Relaxed surfaces of LaTl7 (Fm-3m)

Miller indices refer to the conventional cell with roughly a = 9.8 Å. A slab's termination, or an adsorbate's site, needn't be the most stable one. Unless it was free, the lattice is the bulk crystal's, which may come from another functional.

A (111) slab (2 La and 14 Tl atoms), relaxed in RPBE with the first 8 atoms held:
16
Lattice="7.1359 0 0 -3.568 6.1799 0 0 0 24.3797" pbc="T T F"
Tl 1.758 1.015 6.495
Tl 5.378 1.015 6.495
Tl 3.568 4.15 6.495
La 0 4.12 6.799
Tl 0 2.06 9.483
Tl 3.568 2.06 9.483
Tl -1.784 5.15 9.483
Tl 1.784 5.15 9.483
La 0 0 12.374
Tl -1.767 3.1 12.368
Tl 1.767 3.1 12.368
Tl 0 6.16 12.368
Tl 1.833 1.059 15.318
Tl 5.303 1.059 15.318
Tl 3.568 4.063 15.318
Tl 0 4.12 15.372

A (111) slab with H added as an adsorbate (1 H, 2 La and 14 Tl atoms), relaxed in RPBE with the first 8 atoms held:
17
Lattice="7.1359 0 0 -3.568 6.1799 0 0 0 24.3797" pbc="T T F"
Tl 1.833 1.059 6.532
Tl 5.303 1.059 6.532
Tl 0 4.12 6.481
Tl 3.568 4.063 6.532
La 0 0 9.483
Tl 3.568 0 9.483
Tl -1.784 3.09 9.483
Tl 1.784 3.09 9.483
Tl 0 2.165 12.254
Tl -1.835 5.228 12.422
Tl 1.835 5.228 12.422
Tl 3.568 2.082 12.502
La 0 4.034 15.126
Tl 1.699 0.949 15.43
Tl 5.437 0.949 15.43
Tl 3.568 4.056 15.428
H 0 6.073 16.172

A (111) slab with H added as an adsorbate (1 H, 2 La and 14 Tl atoms), relaxed in RPBE with the first 8 atoms held:
17
Lattice="7.1359 0 0 -3.568 6.1799 0 0 0 24.3797" pbc="T T F"
Tl 1.833 1.059 6.532
Tl 5.303 1.059 6.532
Tl 0 4.12 6.481
Tl 3.568 4.063 6.532
La 0 0 9.483
Tl 3.568 0 9.483
Tl -1.784 3.09 9.483
Tl 1.784 3.09 9.483
Tl -0.056 2.108 12.314
Tl 1.715 5.174 12.314
Tl 3.572 2.056 12.446
Tl -1.939 5.238 12.478
La 0.045 4.096 15.113
Tl 5.536 0.924 15.312
Tl 1.889 1.01 15.474
Tl 3.645 4.041 15.477
H -1.592 5.058 16.362

A (111) slab with CO added as an adsorbate (1 C, 2 La, 1 O and 14 Tl atoms), relaxed in RPBE with the first 8 atoms held:
18
Lattice="7.1359 0 0 -3.568 6.1799 0 0 0 24.3797" pbc="T T F"
Tl 1.833 1.059 6.532
Tl 5.303 1.059 6.532
Tl 0 4.12 6.481
Tl 3.568 4.063 6.532
La 0 0 9.483
Tl 3.568 0 9.483
Tl -1.784 3.09 9.483
Tl 1.784 3.09 9.483
Tl 0 2.123 12.332
Tl -1.824 5.258 12.372
Tl 1.825 5.258 12.37
Tl 3.567 2.14 12.48
La 0.003 4.25 15.12
Tl 1.743 1.114 15.422
Tl 5.397 1.118 15.413
Tl 3.569 4.237 15.441
C 0.023 5.344 17.512
O 0.03 5.75 18.599

A (111) slab (2 La and 14 Tl atoms), relaxed in RPBE with the first 8 atoms held:
16
Lattice="7.1359 0 0 -3.568 6.1799 0 0 0 24.3797" pbc="T T F"
Tl 1.833 1.059 6.532
Tl 5.303 1.059 6.532
Tl 0 4.12 6.481
Tl 3.568 4.063 6.532
La 0 0 9.483
Tl 3.568 0 9.483
Tl -1.784 3.09 9.483
Tl 1.784 3.09 9.483
Tl 0 2.071 12.367
Tl -1.817 5.194 12.383
Tl 1.817 5.194 12.382
Tl 3.568 2.09 12.502
La 0.001 4.144 15.069
Tl 1.75 1.032 15.419
Tl 5.387 1.033 15.418
Tl 3.568 4.151 15.427
